Relaxed structures: Cmcm YGe(001) on P-3m1 MgCl2(0001)

6 cells of YGe(001) on 12 of MgCl2(0001), with [010] along [1-210]; the film is strained by +1.5% and −2.4% in the plane and +1.1% along its normal. The learned potential PET-MAD placed the film on the substrate, for up to three pairs of terminations. DFT then relaxed up to 6 Å on each side of the interface, with the rest of the substrate held and the rest of the film rigid, and the same atoms of each slab alone.

The interface (96 Cl, 36 Ge, 48 Mg and 36 Y atoms), relaxed in r2SCAN+rVV10:
216
Lattice="-5.4221 -9.3914 0 10.8443 -6.261 0 0 0 48" pbc="T T F"
Cl 1.804 -11.482 7.338
Cl 5.419 -11.482 7.338
Cl -3.618 -8.352 7.338
Cl -0.004 -8.352 7.338
Cl 3.611 -8.352 7.338
Cl 7.226 -8.352 7.338
Cl -1.811 -5.221 7.338
Cl 1.804 -5.221 7.338
Cl 5.419 -5.221 7.338
Cl 9.033 -5.221 7.338
Cl -0.004 -2.091 7.338
Cl 3.611 -2.091 7.338
Mg 3.608 -12.527 8.716
Mg 7.223 -12.527 8.716
Mg -1.814 -9.396 8.716
Mg 1.801 -9.396 8.716
Mg 5.416 -9.396 8.716
Mg 9.03 -9.396 8.716
Mg -0.007 -6.266 8.716
Mg 3.608 -6.266 8.716
Mg 7.223 -6.266 8.716
Mg 10.838 -6.266 8.716
Mg 1.801 -3.135 8.716
Mg 5.416 -3.135 8.716
Cl 5.417 -13.57 10.081
Cl -0.005 -10.44 10.081
Cl 3.61 -10.44 10.081
Cl 7.225 -10.44 10.081
Cl -1.812 -7.309 10.081
Cl 1.803 -7.309 10.081
Cl 5.417 -7.309 10.081
Cl 9.032 -7.309 10.081
Cl -0.005 -4.178 10.081
Cl 3.61 -4.178 10.081
Cl 7.225 -4.178 10.081
Cl 1.803 -1.048 10.081
Cl 1.807 -11.478 13.174
Cl 5.422 -11.478 13.174
Cl -3.615 -8.348 13.174
Cl 0 -8.348 13.174
Cl 3.615 -8.348 13.174
Cl 7.229 -8.348 13.174
Cl -1.807 -5.217 13.174
Cl 1.807 -5.218 13.174
Cl 5.422 -5.218 13.174
Cl 9.037 -5.217 13.174
Cl 0 -2.087 13.174
Cl 3.615 -2.087 13.174
Mg 3.615 -12.522 14.54
Mg -1.807 -9.391 14.54
Mg 1.807 -9.391 14.54
Mg 5.422 -9.391 14.54
Mg -3.615 -6.261 14.54
Mg 0 -6.261 14.54
Mg 3.615 -6.261 14.54
Mg 7.23 -6.261 14.54
Mg -1.807 -3.13 14.54
Mg 1.807 -3.131 14.54
Mg 5.422 -3.131 14.54
Mg 0 0 14.54
Cl 5.422 -13.565 15.906
Cl 0 -10.435 15.906
Cl 3.615 -10.435 15.906
Cl 7.23 -10.435 15.906
Cl -1.807 -7.304 15.906
Cl 1.807 -7.304 15.906
Cl 5.422 -7.304 15.906
Cl 9.037 -7.304 15.906
Cl 0 -4.174 15.906
Cl 3.615 -4.174 15.906
Cl 7.229 -4.174 15.906
Cl 1.807 -1.044 15.906
Cl 1.807 -11.478 19.019
Cl 5.422 -11.478 19.019
Cl -3.615 -8.348 19.019
Cl 0 -8.348 19.019
Cl 3.615 -8.348 19.019
Cl 7.229 -8.348 19.019
Cl -1.807 -5.217 19.019
Cl 1.807 -5.218 19.019
Cl 5.422 -5.218 19.019
Cl 9.037 -5.217 19.019
Cl 0 -2.087 19.019
Cl 3.615 -2.087 19.019
Mg 3.615 -12.522 20.385
Mg -1.807 -9.391 20.385
Mg 1.807 -9.391 20.385
Mg 5.422 -9.391 20.385
Mg -3.615 -6.261 20.385
Mg 0 -6.261 20.385
Mg 3.615 -6.261 20.385
Mg 7.23 -6.261 20.385
Mg -1.807 -3.13 20.385
Mg 1.807 -3.131 20.385
Mg 5.422 -3.131 20.385
Mg 0 0 20.385
Cl 5.422 -13.565 21.751
Cl 0 -10.435 21.751
Cl 3.615 -10.435 21.751
Cl 7.23 -10.435 21.751
Cl -1.807 -7.304 21.751
Cl 1.807 -7.304 21.751
Cl 5.422 -7.304 21.751
Cl 9.037 -7.304 21.751
Cl 0 -4.174 21.751
Cl 3.615 -4.174 21.751
Cl 7.229 -4.174 21.751
Cl 1.807 -1.044 21.751
Cl -1.82 -11.461 24.725
Cl 1.814 -11.532 24.718
Cl 5.447 -11.492 24.726
Cl 7.258 -8.354 24.749
Cl -0.006 -8.346 24.736
Cl 3.606 -8.309 24.707
Cl -1.849 -5.231 24.744
Cl 8.995 -5.226 24.737
Cl 0.014 -2.092 24.699
Cl -3.567 -8.339 24.762
Cl 1.846 -5.246 24.751
Cl 5.425 -5.226 24.789
Mg -5.406 -9.386 26.04
Mg 1.814 -9.407 26.043
Mg 5.415 -9.381 26.045
Mg 3.624 -12.532 26.1
Mg 0.008 -6.264 26.069
Mg -1.791 -3.146 26.103
Mg 1.794 -3.122 26.079
Mg 5.408 -3.128 26.09
Mg 7.215 -12.526 26.161
Mg -1.786 -9.404 26.156
Mg 3.628 -6.269 26.18
Mg 7.236 -6.289 26.161
Cl 5.39 -13.591 27.438
Cl 0.037 -10.466 27.428
Cl 3.622 -10.413 27.38
Cl -0.008 -4.21 27.401
Cl -3.618 -10.428 27.494
Cl 7.192 -10.429 27.527
Cl -1.766 -7.273 27.521
Cl 1.816 -7.349 27.518
Cl 5.428 -7.344 27.477
Cl 9.127 -7.317 27.453
Cl 3.581 -4.103 27.484
Cl 7.216 -4.206 27.555
Ge 3.094 -11.557 30.712
Ge -0.522 -9.474 30.708
Ge 7.582 -7.898 30.714
Ge -4.149 -7.383 30.709
Y -1.281 -6.6 30.723
Ge 4.008 -5.842 30.715
Y 6.884 -4.976 30.745
Ge 0.388 -3.716 30.7
Y 3.263 -2.944 30.742
Y -0.375 -0.835 30.749
Y 5.994 -10.735 30.754
Y 2.349 -8.636 30.759
Y 4.48 -13.323 32.714
Y 0.864 -11.236 32.711
Ge 3.863 -10.22 32.719
Y -2.75 -9.15 32.712
Ge 0.245 -8.118 32.719
Y 5.383 -7.586 32.725
Ge 8.376 -6.56 32.719
Ge -3.356 -6.038 32.718
Y 1.766 -5.495 32.707
Ge 4.772 -4.479 32.719
Y -1.843 -3.41 32.705
Ge 1.16 -2.38 32.718
Ge 2.94 -11.816 34.76
Y 5.977 -10.734 34.754
Ge -0.677 -9.733 34.758
Y 2.358 -8.646 34.753
Ge 7.46 -8.166 34.76
Ge -4.292 -7.646 34.758
Y -1.255 -6.559 34.757
Ge 3.84 -6.078 34.761
Y 6.879 -4.992 34.758
Ge 0.226 -3.994 34.755
Y 3.263 -2.908 34.753
Y -0.351 -0.821 34.752
Y 4.47 -13.339 36.748
Y 0.856 -11.252 36.748
Ge 3.875 -10.197 36.731
Y -2.759 -9.165 36.748
Ge 0.26 -8.11 36.731
Y 5.374 -7.6 36.748
Ge 8.394 -6.545 36.731
Ge -3.354 -6.023 36.731
Y 1.759 -5.513 36.748
Ge 4.779 -4.458 36.731
Y -1.856 -3.426 36.748
Ge 1.164 -2.371 36.731
Ge 2.94 -11.81 38.774
Y 5.957 -10.763 38.791
Ge -0.675 -9.723 38.774
Y 2.342 -8.676 38.791
Ge 7.458 -8.158 38.774
Ge -4.29 -7.636 38.774
Y -1.272 -6.589 38.791
Ge 3.844 -6.071 38.774
Y 6.861 -5.024 38.791
Ge 0.229 -3.984 38.774
Y 3.246 -2.937 38.791
Y -0.369 -0.85 38.791
Y 4.485 -13.309 40.758
Y 0.87 -11.222 40.758
Ge 3.738 -10.43 40.801
Y -2.744 -9.135 40.758
Ge 0.123 -8.343 40.801
Y 5.389 -7.57 40.758
Ge 8.257 -6.778 40.801
Ge -3.491 -6.256 40.801
Y 1.774 -5.483 40.758
Ge 4.642 -4.691 40.801
Y -1.841 -3.396 40.758
Ge 1.027 -2.604 40.801

The strained slab of Cmcm YGe(001) alone (36 Ge and 36 Y atoms), relaxed in r2SCAN+rVV10:
72
Lattice="-5.4221 -9.3914 0 10.8443 -6.261 0 0 0 24" pbc="T T F"
Ge 3.086 -11.561 6.928
Ge -0.529 -9.474 6.928
Ge 7.604 -7.908 6.928
Ge -4.144 -7.387 6.928
Ge 3.99 -5.821 6.927
Ge 0.375 -3.734 6.927
Y 5.97 -10.74 7.006
Y 2.355 -8.654 7.006
Y -1.26 -6.566 7.006
Y 6.874 -5 7.006
Y 3.259 -2.914 7.006
Y -0.356 -0.827 7.006
Y 4.473 -13.332 8.955
Y 0.858 -11.245 8.955
Ge 3.858 -10.224 8.959
Y -2.756 -9.158 8.955
Ge 0.243 -8.137 8.959
Y 5.377 -7.593 8.954
Ge 8.376 -6.572 8.959
Ge -3.372 -6.05 8.959
Y 1.762 -5.506 8.954
Ge 4.762 -4.485 8.959
Y -1.853 -3.419 8.954
Ge 1.147 -2.398 8.959
Ge 2.919 -11.85 11.005
Y 5.958 -10.761 11.001
Ge -0.696 -9.763 11.005
Y 2.343 -8.675 11.001
Ge 7.437 -8.198 11.005
Ge -4.311 -7.676 11.005
Y -1.272 -6.588 11.001
Ge 3.822 -6.111 11.005
Y 6.861 -5.022 11.001
Ge 0.208 -4.024 11.005
Y 3.246 -2.935 11.001
Y -0.368 -0.848 11.001
Y 4.446 -13.379 12.994
Y 0.831 -11.292 12.994
Ge 3.851 -10.237 12.977
Y -2.783 -9.205 12.994
Ge 0.236 -8.15 12.977
Y 5.35 -7.64 12.994
Ge 8.369 -6.585 12.977
Ge -3.379 -6.063 12.977
Y 1.735 -5.553 12.994
Ge 4.755 -4.498 12.977
Y -1.88 -3.466 12.994
Ge 1.14 -2.411 12.977
Ge 2.916 -11.85 15.02
Y 5.933 -10.803 15.037
Ge -0.699 -9.763 15.02
Y 2.318 -8.716 15.037
Ge 7.434 -8.198 15.02
Ge -4.314 -7.676 15.02
Y -1.297 -6.629 15.037
Ge 3.82 -6.111 15.02
Y 6.837 -5.064 15.037
Ge 0.205 -4.024 15.02
Y 3.222 -2.977 15.037
Y -0.393 -0.89 15.037
Y 4.461 -13.349 17.004
Y 0.846 -11.262 17.004
Ge 3.714 -10.47 17.047
Y -2.769 -9.175 17.004
Ge 0.099 -8.383 17.047
Y 5.365 -7.61 17.004
Ge 8.232 -6.817 17.047
Ge -3.516 -6.296 17.047
Y 1.75 -5.523 17.004
Ge 4.618 -4.731 17.047
Y -1.865 -3.436 17.004
Ge 1.003 -2.644 17.047
